Relaxed surfaces of Ca3Pt2Cu (Pnma)

Miller indices refer to the conventional cell with roughly a = 11.5 Å, b = 4.3 Å, c = 11.3 Å. A slab's termination, or an adsorbate's site, needn't be the most stable one. Unless it was free, the lattice is the bulk crystal's, which may come from another functional.

A (101) slab with C added as an adsorbate (1 C, 48 Ca, 16 Cu and 32 Pt atoms), relaxed in RPBE with the first 48 atoms held:
97
Lattice="8.6315 0 0 0 16.4802 0 0 0 31.2709" pbc="T T F"
Ca 1.079 5.195 6.351
Ca 5.395 5.195 6.351
Ca 3.237 1.305 6.991
Ca 7.553 1.305 6.991
Ca 1.079 8.817 7.648
Ca 5.395 8.817 7.648
Pt 3.237 6.671 7.881
Pt 7.553 6.671 7.881
Cu 3.237 4.106 8.04
Cu 7.553 4.106 8.04
Pt 3.237 15.072 8.023
Pt 7.553 15.072 8.023
Pt 1.079 2.737 8.426
Pt 5.395 2.737 8.426
Ca 1.079 12.816 8.599
Ca 5.395 12.816 8.599
Pt 3.237 10.565 8.945
Pt 7.553 10.565 8.945
Ca 1.079 16.277 9.66
Ca 5.395 16.277 9.66
Ca 1.079 5.518 9.817
Ca 5.395 5.518 9.817
Cu 1.079 10.213 10.259
Cu 5.395 10.213 10.259
Cu 3.237 14.253 10.384
Cu 7.553 14.253 10.384
Ca 3.237 2.567 10.703
Ca 7.553 2.567 10.703
Ca 3.237 8.24 11.017
Ca 7.553 8.24 11.017
Pt 1.079 13.885 11.675
Pt 5.395 13.885 11.675
Ca 3.237 11.689 11.769
Ca 7.553 11.689 11.769
Pt 3.237 5.324 12.027
Pt 7.553 5.324 12.027
Cu 1.079 3.968 12.365
Cu 5.395 3.968 12.365
Pt 1.079 1.423 12.745
Pt 5.395 1.423 12.745
Pt 1.079 9.627 12.764
Pt 5.395 9.627 12.764
Ca 3.237 15.723 12.994
Ca 7.553 15.723 12.994
Ca 1.079 6.673 13.787
Ca 5.395 6.673 13.787
Ca 3.237 3.113 14.233
Ca 7.553 3.113 14.233
Ca 1.078 13.019 14.517
Ca 5.396 13.019 14.517
Ca 3.237 9.467 14.964
Ca 7.553 9.458 14.964
Ca 1.061 0.44 15.783
Ca 5.412 0.44 15.783
Pt 3.237 6.496 15.979
Pt 7.553 6.503 15.983
Pt 3.237 14.725 16.013
Pt 7.553 14.723 16.032
Cu 3.237 12.175 16.384
Cu 7.553 12.157 16.368
Pt 1.079 10.808 16.713
Pt 5.394 10.808 16.713
Ca 1.069 4.455 17.018
Ca 5.405 4.455 17.018
Pt 3.237 2.25 17.169
Pt 7.553 2.261 17.156
Ca 1.078 7.917 17.718
Ca 5.396 7.917 17.718
Ca 1.051 13.536 18.029
Ca 5.423 13.536 18.029
Cu 1.059 1.881 18.511
Cu 5.415 1.881 18.511
Cu 3.237 5.997 18.489
Cu 7.553 5.988 18.493
Ca 3.237 10.61 18.923
Ca 7.553 10.613 18.929
Ca 3.237 16.236 18.887
Ca 7.553 16.302 19.052
Pt 1.072 5.662 19.812
Pt 5.402 5.662 19.812
Ca 7.553 3.438 20.182
Ca 3.237 3.49 20.161
Pt 3.237 13.348 20.263
Pt 7.553 13.415 20.328
Cu 1.062 12.02 20.692
Cu 5.412 12.02 20.692
Pt 1.482 1.054 20.855
Pt 4.992 1.054 20.855
Pt 1.078 9.47 20.87
Pt 5.396 9.47 20.87
Ca 3.237 7.351 21.138
Ca 7.553 7.35 21.143
C 3.237 0.944 21.541
Ca 1.132 14.786 21.75
Ca 5.341 14.786 21.75
Ca 3.237 10.958 22.383
Ca 7.553 10.971 22.406

A (101) slab with C added as an adsorbate (1 C, 48 Ca, 16 Cu and 32 Pt atoms), relaxed in RPBE with the first 48 atoms held:
97
Lattice="8.6315 0 0 0 16.4802 0 0 0 31.2709" pbc="T T F"
Ca 1.079 5.195 6.351
Ca 5.395 5.195 6.351
Ca 3.237 1.305 6.991
Ca 7.553 1.305 6.991
Ca 1.079 8.817 7.648
Ca 5.395 8.817 7.648
Pt 3.237 6.671 7.881
Pt 7.553 6.671 7.881
Cu 3.237 4.106 8.04
Cu 7.553 4.106 8.04
Pt 3.237 15.072 8.023
Pt 7.553 15.072 8.023
Pt 1.079 2.737 8.426
Pt 5.395 2.737 8.426
Ca 1.079 12.816 8.599
Ca 5.395 12.816 8.599
Pt 3.237 10.565 8.945
Pt 7.553 10.565 8.945
Ca 1.079 16.277 9.66
Ca 5.395 16.277 9.66
Ca 1.079 5.518 9.817
Ca 5.395 5.518 9.817
Cu 1.079 10.213 10.259
Cu 5.395 10.213 10.259
Cu 3.237 14.253 10.384
Cu 7.553 14.253 10.384
Ca 3.237 2.567 10.703
Ca 7.553 2.567 10.703
Ca 3.237 8.24 11.017
Ca 7.553 8.24 11.017
Pt 1.079 13.885 11.675
Pt 5.395 13.885 11.675
Ca 3.237 11.689 11.769
Ca 7.553 11.689 11.769
Pt 3.237 5.324 12.027
Pt 7.553 5.324 12.027
Cu 1.079 3.968 12.365
Cu 5.395 3.968 12.365
Pt 1.079 1.423 12.745
Pt 5.395 1.423 12.745
Pt 1.079 9.627 12.764
Pt 5.395 9.627 12.764
Ca 3.237 15.723 12.994
Ca 7.553 15.723 12.994
Ca 1.079 6.673 13.787
Ca 5.395 6.673 13.787
Ca 3.237 3.113 14.233
Ca 7.553 3.113 14.233
Ca 1.079 13.022 14.541
Ca 5.395 13.021 14.54
Ca 3.253 9.492 14.991
Ca 7.537 9.492 14.991
Ca 1.079 0.434 15.784
Ca 5.395 0.44 15.791
Pt 3.243 6.538 16.016
Pt 7.546 6.538 16.016
Pt 3.234 14.723 16.028
Pt 7.555 14.723 16.028
Cu 3.243 12.182 16.43
Cu 7.547 12.182 16.43
Pt 1.079 10.839 16.763
Pt 5.395 10.835 16.801
Ca 1.079 4.466 16.988
Ca 5.395 4.461 16.955
Pt 3.239 2.282 17.094
Pt 7.55 2.282 17.094
Ca 1.079 7.936 17.693
Ca 5.395 7.908 17.747
Ca 1.079 13.608 18.08
Ca 5.395 13.624 18.06
Cu 1.079 1.92 18.383
Cu 5.395 1.944 18.398
Cu 3.231 5.877 18.509
Cu 7.559 5.877 18.509
Ca 3.226 10.678 19.01
Ca 7.563 10.678 19.01
Ca 3.238 16.393 19.113
Ca 7.552 16.393 19.113
Pt 5.395 5.483 19.811
Pt 1.079 5.896 19.932
Ca 3.219 3.333 20.209
Ca 7.571 3.333 20.209
Pt 3.213 13.51 20.361
Pt 7.577 13.51 20.361
C 1.079 7.669 20.654
Cu 5.395 12.186 20.722
Pt 1.079 1.147 20.758
Pt 5.395 1.144 20.764
Cu 1.079 12.101 20.805
Pt 1.079 9.526 21.013
Pt 5.395 9.619 20.965
Ca 3.551 7.307 21.232
Ca 7.239 7.307 21.232
Ca 1.079 14.948 21.816
Ca 5.395 14.936 21.79
Ca 3.276 11.116 22.477
Ca 7.513 11.116 22.477

A (101) slab with N added as an adsorbate (24 Ca, 8 Cu, 1 N and 16 Pt atoms), relaxed in RPBE with the first 28 atoms held:
49
Lattice="8.6315 0 0 0 16.4802 0 0 0 23.0312" pbc="T T F"
Ca 1.079 5.131 6.323
Ca 5.395 5.131 6.323
Ca 3.237 1.305 6.894
Ca 7.553 1.305 6.894
Ca 1.079 8.761 7.632
Ca 5.395 8.761 7.632
Pt 3.237 6.621 7.859
Pt 7.553 6.621 7.859
Pt 3.237 15.034 7.882
Pt 7.553 15.034 7.882
Cu 3.237 4.062 8.044
Cu 7.553 4.062 8.044
Pt 1.079 2.705 8.381
Pt 5.395 2.705 8.381
Ca 1.079 12.742 8.783
Ca 5.395 12.742 8.783
Pt 3.237 10.515 8.915
Pt 7.553 10.515 8.915
Ca 1.079 16.248 9.444
Ca 5.395 16.248 9.444
Ca 1.079 5.482 9.773
Ca 5.395 5.482 9.773
Cu 1.079 10.121 10.256
Cu 5.395 10.121 10.256
Cu 3.237 14.347 10.275
Cu 7.553 14.347 10.275
Ca 3.237 2.506 10.758
Ca 7.553 2.506 10.758
Ca 3.215 8.197 10.978
Ca 7.574 8.197 10.978
Pt 5.395 13.942 11.556
Pt 1.079 13.99 11.567
Ca 3.207 11.675 11.895
Ca 7.582 11.675 11.896
Pt 3.304 5.314 11.96
Pt 7.485 5.314 11.96
Pt 1.079 1.23 12.389
Cu 1.079 3.899 12.426
Cu 5.395 3.905 12.517
Pt 1.079 9.403 12.629
Pt 5.395 9.427 12.627
Pt 5.395 1.37 12.673
Ca 3.281 15.727 12.861
Ca 7.509 15.727 12.861
Ca 5.395 6.697 13.537
Ca 1.079 6.373 13.792
Ca 2.993 3.101 14.335
Ca 7.797 3.1 14.335
N 1.079 4.218 14.5

A (101) slab with N added as an adsorbate (24 Ca, 8 Cu, 1 N and 16 Pt atoms), relaxed in RPBE with the first 28 atoms held:
49
Lattice="8.6315 0 0 0 16.4802 0 0 0 23.0312" pbc="T T F"
Ca 1.079 5.131 6.323
Ca 5.395 5.131 6.323
Ca 3.237 1.305 6.894
Ca 7.553 1.305 6.894
Ca 1.079 8.761 7.632
Ca 5.395 8.761 7.632
Pt 3.237 6.621 7.859
Pt 7.553 6.621 7.859
Pt 3.237 15.034 7.882
Pt 7.553 15.034 7.882
Cu 3.237 4.062 8.044
Cu 7.553 4.062 8.044
Pt 1.079 2.705 8.381
Pt 5.395 2.705 8.381
Ca 1.079 12.742 8.783
Ca 5.395 12.742 8.783
Pt 3.237 10.515 8.915
Pt 7.553 10.515 8.915
Ca 1.079 16.248 9.444
Ca 5.395 16.248 9.444
Ca 1.079 5.482 9.773
Ca 5.395 5.482 9.773
Cu 1.079 10.121 10.256
Cu 5.395 10.121 10.256
Cu 3.237 14.347 10.275
Cu 7.553 14.347 10.275
Ca 3.237 2.506 10.758
Ca 7.553 2.506 10.758
Ca 3.237 8.184 10.927
Ca 7.553 8.175 10.943
Pt 1.081 13.922 11.581
Pt 5.393 13.922 11.581
Ca 3.237 11.714 11.87
Ca 7.553 11.493 12.029
Pt 3.237 5.303 12.118
Pt 7.553 5.312 12.119
N 7.553 13.787 12.114
Cu 1.084 3.962 12.474
Cu 5.39 3.962 12.474
Pt 1.129 9.384 12.623
Pt 5.345 9.384 12.623
Pt 1.094 1.412 12.704
Pt 5.379 1.412 12.704
Ca 3.237 15.697 12.835
Ca 7.553 15.846 13.083
Ca 1.085 6.693 13.618
Ca 5.388 6.693 13.618
Ca 3.237 2.883 14.216
Ca 7.553 2.97 14.213

A (101) slab with N added as an adsorbate (24 Ca, 8 Cu, 1 N and 16 Pt atoms), relaxed in RPBE with the first 28 atoms held:
49
Lattice="8.6315 0 0 0 16.4802 0 0 0 23.0312" pbc="T T F"
Ca 1.079 5.131 6.323
Ca 5.395 5.131 6.323
Ca 3.237 1.305 6.894
Ca 7.553 1.305 6.894
Ca 1.079 8.761 7.632
Ca 5.395 8.761 7.632
Pt 3.237 6.621 7.859
Pt 7.553 6.621 7.859
Pt 3.237 15.034 7.882
Pt 7.553 15.034 7.882
Cu 3.237 4.062 8.044
Cu 7.553 4.062 8.044
Pt 1.079 2.705 8.381
Pt 5.395 2.705 8.381
Ca 1.079 12.742 8.783
Ca 5.395 12.742 8.783
Pt 3.237 10.515 8.915
Pt 7.553 10.515 8.915
Ca 1.079 16.248 9.444
Ca 5.395 16.248 9.444
Ca 1.079 5.482 9.773
Ca 5.395 5.482 9.773
Cu 1.079 10.121 10.256
Cu 5.395 10.121 10.256
Cu 3.237 14.347 10.275
Cu 7.553 14.347 10.275
Ca 3.237 2.506 10.758
Ca 7.553 2.506 10.758
Ca 3.237 8.205 10.941
Ca 7.553 8.186 11.083
Pt 1.08 13.964 11.564
Pt 5.393 13.964 11.564
Pt 3.237 5.314 11.915
Ca 3.237 11.673 11.895
Ca 7.553 11.68 11.886
Pt 7.553 5.284 12.185
Cu 1.046 3.913 12.345
Cu 5.428 3.913 12.345
Pt 1.109 9.425 12.641
Pt 5.364 9.425 12.641
Pt 1.082 1.394 12.676
Pt 5.392 1.394 12.676
Ca 3.237 15.747 12.902
Ca 7.553 15.714 12.884
Ca 1.258 6.609 13.783
Ca 5.216 6.609 13.783
N 3.237 5.48 14.067
Ca 7.553 2.854 14.172
Ca 3.237 3.213 14.275

A (101) slab (24 Ca, 8 Cu and 16 Pt atoms), relaxed in RPBE with the first 28 atoms held:
48
Lattice="8.6315 0 0 0 16.4802 0 0 0 23.0312" pbc="T T F"
Ca 1.079 5.131 6.323
Ca 5.395 5.131 6.323
Ca 3.237 1.305 6.894
Ca 7.553 1.305 6.894
Ca 1.079 8.761 7.632
Ca 5.395 8.761 7.632
Pt 3.237 6.621 7.859
Pt 7.553 6.621 7.859
Pt 3.237 15.034 7.882
Pt 7.553 15.034 7.882
Cu 3.237 4.062 8.044
Cu 7.553 4.062 8.044
Pt 1.079 2.705 8.381
Pt 5.395 2.705 8.381
Ca 1.079 12.742 8.783
Ca 5.395 12.742 8.783
Pt 3.237 10.515 8.915
Pt 7.553 10.515 8.915
Ca 1.079 16.248 9.444
Ca 5.395 16.248 9.444
Ca 1.079 5.482 9.773
Ca 5.395 5.482 9.773
Cu 1.079 10.121 10.256
Cu 5.395 10.121 10.256
Cu 3.237 14.347 10.275
Cu 7.553 14.347 10.275
Ca 3.237 2.506 10.758
Ca 7.553 2.506 10.758
Ca 3.237 8.194 10.959
Ca 7.552 8.194 10.959
Pt 1.079 13.935 11.561
Pt 5.395 13.939 11.563
Ca 3.242 11.671 11.902
Ca 7.548 11.671 11.902
Pt 3.237 5.282 12.122
Pt 7.553 5.282 12.122
Cu 1.079 3.928 12.481
Cu 5.395 3.925 12.471
Pt 1.079 9.414 12.627
Pt 5.395 9.408 12.626
Pt 1.079 1.365 12.677
Pt 5.395 1.36 12.667
Ca 3.233 15.694 12.883
Ca 7.556 15.694 12.883
Ca 1.079 6.689 13.604
Ca 5.395 6.682 13.605
Ca 3.244 2.853 14.201
Ca 7.546 2.853 14.201

A (101) slab (24 Ca, 8 Cu and 16 Pt atoms), relaxed in r2SCAN:
48
Lattice="4.2306 0 0 0 16.1219 0 0 0 30.9334" pbc="T T F"
Ca 1.058 5.074 7.587
Ca 3.173 1.253 8.202
Ca 1.058 8.625 8.84
Pt 3.173 6.507 9.137
Cu 3.173 3.997 9.248
Pt 3.173 14.738 9.285
Pt 1.058 2.667 9.632
Ca 1.058 12.534 9.768
Pt 3.173 10.329 10.145
Ca 1.058 15.919 10.872
Ca 1.058 5.372 11.002
Cu 1.058 9.971 11.414
Cu 3.173 13.912 11.578
Ca 3.173 2.49 11.859
Ca 3.173 8.024 12.141
Pt 1.058 13.557 12.825
Ca 3.173 11.4 12.908
Pt 3.173 5.181 13.176
Cu 1.058 3.856 13.499
Pt 1.058 1.365 13.845
Pt 1.058 9.39 13.865
Ca 3.173 15.354 14.116
Ca 1.058 6.502 14.894
Ca 3.173 3.022 15.326
Ca 1.058 12.698 15.608
Ca 3.173 9.219 16.039
Ca 1.058 0.367 16.817
Pt 3.173 6.331 17.068
Pt 3.173 14.355 17.088
Cu 3.173 11.864 17.434
Pt 1.058 10.54 17.758
Ca 1.058 4.32 18.026
Pt 3.173 2.163 18.109
Ca 1.058 7.696 18.792
Ca 1.058 13.23 19.074
Cu 1.058 1.809 19.356
Cu 3.173 5.75 19.52
Ca 3.173 10.349 19.931
Ca 3.173 15.924 20.061
Pt 1.058 5.391 20.788
Ca 3.173 3.187 21.166
Pt 3.173 13.054 21.302
Pt 1.058 0.983 21.649
Cu 1.058 11.724 21.685
Pt 1.058 9.213 21.797
Ca 3.173 7.096 22.093
Ca 1.058 14.468 22.732
Ca 3.173 10.647 23.347

A (001) slab (12 Ca, 4 Cu and 8 Pt atoms), relaxed in r2SCAN:
24
Lattice="4.2306 0 0 0 11.4707 0 0 0 25.0947" pbc="T T F"
Ca 3.173 8.172 7.534
Pt 3.173 11.098 7.728
Cu 1.058 9.994 8.225
Ca 1.058 5.112 8.538
Ca 1.058 1.416 8.878
Pt 1.058 7.865 9.587
Pt 3.173 3.606 9.826
Ca 3.173 10.101 10.357
Cu 3.173 1.459 11.093
Ca 3.173 6.35 11.148
Pt 1.058 0.3 11.778
Ca 1.058 3.355 11.944
Ca 1.058 9.09 13.151
Pt 1.058 6.035 13.317
Ca 3.173 0.615 13.947
Cu 3.173 7.195 14.002
Ca 3.173 4.365 14.738
Pt 3.173 9.342 15.268
Pt 1.058 2.13 15.507
Ca 1.058 7.152 16.217
Ca 1.058 10.848 16.557
Cu 1.058 4.259 16.87
Pt 3.173 5.363 17.366
Ca 3.173 2.436 17.56

A (102) slab (36 Ca, 12 Cu and 24 Pt atoms), relaxed in r2SCAN:
72
Lattice="4.2306 0 0 0 25.5861 0 0 0 30.2612" pbc="T T F"
Ca 3.173 24.088 7.624
Pt 3.173 6.314 8.531
Ca 3.173 13.52 8.613
Ca 3.173 20.551 8.595
Ca 1.058 8.455 8.731
Pt 3.173 10.684 8.891
Ca 1.058 17.281 9.001
Pt 1.058 22.513 9.105
Cu 1.058 5.499 9.436
Cu 1.058 25.007 9.368
Ca 3.173 3.445 9.514
Pt 3.173 0.608 9.702
Pt 1.058 14.476 10.391
Cu 3.173 15.871 10.412
Pt 3.173 18.4 10.687
Ca 1.058 11.373 10.754
Cu 3.173 9.253 10.862
Ca 3.173 23.598 11.027
Ca 3.173 6.452 11.331
Ca 1.058 20.46 11.466
Pt 1.058 4.28 11.634
Ca 1.058 1.286 11.7
Pt 1.058 8.559 11.956
Ca 1.058 16.77 12.43
Ca 3.173 13.694 12.454
Pt 3.173 21.668 13.323
Pt 3.173 0.395 13.653
Ca 3.173 3.501 13.674
Ca 3.173 9.895 13.69
Pt 1.058 12.04 14.033
Ca 1.058 23.761 13.955
Ca 1.058 6.882 14.335
Cu 1.058 14.539 14.399
Cu 1.058 20.857 14.401
Pt 3.173 15.898 14.481
Ca 3.173 18.851 14.599
Ca 1.058 1.213 15.663
Pt 1.058 4.166 15.781
Cu 3.173 5.525 15.862
Ca 3.173 13.182 15.926
Cu 3.173 24.793 15.86
Pt 3.173 8.024 16.229
Ca 3.173 21.889 16.307
Ca 1.058 10.169 16.571
Ca 1.058 16.563 16.587
Pt 1.058 19.669 16.609
Pt 1.058 23.982 16.938
Ca 3.173 3.294 17.831
Ca 1.058 6.37 17.807
Pt 3.173 11.505 18.306
Pt 3.173 15.784 18.627
Ca 3.173 18.778 18.561
Ca 3.173 25.19 18.795
Ca 1.058 13.612 18.93
Ca 1.058 22.052 19.235
Cu 1.058 10.811 19.399
Ca 3.173 8.691 19.507
Pt 1.058 1.664 19.575
Cu 1.058 4.193 19.849
Pt 3.173 5.589 19.871
Pt 1.058 19.456 20.559
Ca 1.058 16.619 20.748
Cu 3.173 14.565 20.825
Cu 3.173 20.643 20.893
Pt 3.173 23.137 21.156
Ca 3.173 2.783 21.26
Pt 1.058 9.38 21.371
Ca 3.173 11.61 21.53
Ca 1.058 6.544 21.648
Pt 1.058 13.75 21.73
Ca 1.058 25.099 21.666
Ca 1.058 21.562 22.637

A (201) slab (36 Ca, 12 Cu and 24 Pt atoms), relaxed in r2SCAN:
72
Lattice="4.2306 0 0 0 25.3956 0 0 0 31.5102" pbc="T T F"
Pt 3.173 1.722 7.772
Ca 1.058 3.35 8.875
Ca 3.173 6.542 8.88
Ca 1.058 25.235 8.892
Ca 1.058 17.559 9.223
Ca 1.058 21.288 9.21
Pt 3.173 9.305 9.665
Pt 3.173 23.261 9.944
Cu 1.058 8.125 10.039
Cu 3.173 1.687 10.17
Pt 3.173 19.447 10.221
Ca 1.058 11.028 10.669
Pt 1.058 5.775 10.884
Ca 3.173 14.244 10.933
Cu 3.173 17.126 11.143
Cu 1.058 23.357 11.254
Pt 1.058 1.809 11.444
Pt 1.058 15.968 11.908
Ca 3.173 3.96 12.011
Ca 3.173 7.778 12.041
Ca 3.173 25.173 12.233
Ca 1.058 18.931 12.365
Pt 3.173 11.82 12.631
Ca 3.173 21.751 12.558
Pt 1.058 23.579 13.76
Ca 1.058 13.565 13.852
Ca 3.173 16.447 14.079
Ca 1.058 10.024 14.208
Ca 1.058 1.942 14.311
Ca 1.058 5.871 14.345
Pt 3.173 19.406 14.482
Pt 3.173 7.978 14.999
Cu 3.173 11.953 15.136
Pt 3.173 3.965 15.192
Cu 1.058 18.257 15.216
Ca 1.058 21.209 15.657
Ca 3.173 24.146 15.854
Cu 3.173 1.703 16.294
Pt 1.058 15.995 16.318
Cu 1.058 8.007 16.374
Pt 1.058 11.982 16.512
Pt 1.058 0.554 17.029
Ca 3.173 14.089 17.165
Ca 3.173 18.018 17.2
Ca 3.173 9.935 17.302
Ca 1.058 3.513 17.431
Ca 3.173 6.394 17.658
Pt 3.173 21.777 17.751
Pt 1.058 8.14 18.879
Ca 1.058 23.604 18.952
Ca 3.173 1.028 19.146
Ca 1.058 20.183 19.278
Ca 1.058 12.182 19.469
Ca 1.058 16 19.499
Pt 3.173 3.992 19.602
Pt 3.173 18.15 20.066
Cu 3.173 21.999 20.256
Cu 1.058 2.833 20.367
Ca 1.058 5.715 20.577
Pt 3.173 14.184 20.626
Ca 3.173 8.931 20.841
Pt 1.058 0.512 21.289
Cu 1.058 18.272 21.34
Cu 3.173 11.834 21.471
Pt 1.058 22.095 21.566
Pt 1.058 10.655 21.846
Ca 3.173 2.401 22.288
Ca 3.173 24.067 22.3
Ca 1.058 13.418 22.63
Ca 3.173 16.61 22.635
Ca 3.173 20.12 22.618
Pt 1.058 18.237 23.739
